Relaxed point defects in Mo3Ge (Pm-3n)

Each is one defect in a periodic cell, named by the atoms that it adds and removes. Nearby atoms may have rearranged, and its site needn't be the most stable one. Unless it was free, the lattice is the bulk crystal's, which may come from another functional.

One Mo vacancy (Ge16Mo47), relaxed in r2SCAN:
63
Lattice="9.8688 0 0 0 9.8688 0 0 0 9.8688" pbc="T T T"
Ge 4.951 0 0.033
Mo 2.464 3.705 0.008
Mo 7.4 3.701 0.005
Mo 2.464 6.164 0.008
Mo 7.4 6.168 0.005
Ge 0.067 0 0.088
Mo 4.915 2.472 1.232
Mo 9.843 2.473 1.234
Mo 4.915 7.397 1.232
Mo 9.843 7.395 1.234
Mo 3.588 0 2.467
Mo 6.168 0 2.467
Mo 8.748 0 2.467
Ge 2.4 2.38 2.467
Ge 7.385 2.435 2.467
Mo 1.221 4.934 2.467
Mo 3.687 4.934 2.467
Mo 6.155 4.934 2.467
Mo 8.626 4.934 2.467
Ge 7.385 7.434 2.467
Ge 2.4 7.489 2.467
Mo 4.915 2.472 3.702
Mo 9.843 2.473 3.7
Mo 4.915 7.397 3.702
Mo 9.843 7.395 3.7
Ge 0.067 0 4.847
Ge 4.951 0 4.902
Mo 2.493 1.233 4.941
Mo 7.421 1.235 4.939
Mo 2.464 3.705 4.926
Mo 7.4 3.701 4.93
Ge 0.001 4.934 4.937
Ge 4.933 4.934 4.937
Mo 2.464 6.164 4.926
Mo 7.4 6.168 4.93
Mo 2.493 8.636 4.941
Mo 7.421 8.634 4.939
Mo 0.004 2.459 6.172
Mo 4.936 2.463 6.168
Mo 0.004 7.41 6.172
Mo 4.936 7.406 6.168
Mo 1.246 0 7.402
Mo 3.71 0 7.402
Mo 6.181 0 7.402
Mo 8.65 0 7.402
Ge 2.466 2.47 7.402
Ge 7.403 2.469 7.402
Mo 1.234 4.934 7.402
Mo 3.7 4.934 7.402
Mo 6.168 4.934 7.402
Mo 8.636 4.934 7.402
Ge 2.466 7.399 7.402
Ge 7.403 7.399 7.402
Mo 0.004 2.459 8.632
Mo 4.936 2.463 8.636
Mo 0.004 7.41 8.632
Mo 4.936 7.406 8.636
Mo 2.493 1.233 9.863
Mo 7.421 1.235 9.865
Ge 0.001 4.934 9.866
Ge 4.933 4.934 9.867
Mo 2.493 8.636 9.863
Mo 7.421 8.634 9.865

One Ge vacancy (Ge15Mo48), relaxed in r2SCAN:
63
Lattice="9.8688 0 0 0 9.8688 0 0 0 9.8688" pbc="T T T"
Ge 4.934 0 0
Mo 2.417 1.218 0
Mo 7.452 1.218 0
Mo 2.461 3.694 0
Mo 7.408 3.694 0
Ge 0 4.934 0
Ge 4.934 4.934 0
Mo 2.461 6.175 0
Mo 7.408 6.175 0
Mo 2.417 8.651 0
Mo 7.452 8.651 0
Mo 0 2.417 1.218
Mo 4.934 2.466 1.233
Mo 4.934 7.403 1.233
Mo 0 7.452 1.218
Mo 1.218 0 2.417
Mo 8.651 0 2.417
Mo 3.694 0 2.461
Mo 6.175 0 2.461
Ge 2.465 2.465 2.465
Ge 7.404 2.465 2.465
Mo 1.233 4.934 2.466
Mo 3.7 4.934 2.466
Mo 6.169 4.934 2.466
Mo 8.636 4.934 2.466
Ge 2.465 7.404 2.465
Ge 7.404 7.404 2.465
Mo 0 2.461 3.694
Mo 4.934 2.466 3.7
Mo 0 7.408 3.694
Mo 4.934 7.403 3.7
Ge 0 0 4.934
Ge 4.934 0 4.934
Mo 2.466 1.233 4.934
Mo 7.403 1.233 4.934
Mo 2.466 3.7 4.934
Mo 7.403 3.7 4.934
Ge 0 4.934 4.934
Ge 4.934 4.934 4.934
Mo 2.466 6.169 4.934
Mo 7.403 6.169 4.934
Mo 2.466 8.636 4.934
Mo 7.403 8.636 4.934
Mo 0 2.461 6.175
Mo 4.934 2.466 6.169
Mo 0 7.408 6.175
Mo 4.934 7.403 6.169
Mo 3.694 0 7.408
Mo 6.175 0 7.408
Ge 2.465 2.465 7.404
Ge 7.404 2.465 7.404
Mo 1.233 4.934 7.403
Mo 3.7 4.934 7.403
Mo 6.169 4.934 7.403
Mo 8.636 4.934 7.403
Ge 2.465 7.404 7.404
Ge 7.404 7.404 7.404
Mo 1.218 0 7.452
Mo 8.651 0 7.452
Mo 4.934 2.466 8.636
Mo 4.934 7.403 8.636
Mo 0 2.417 8.651
Mo 0 7.452 8.651
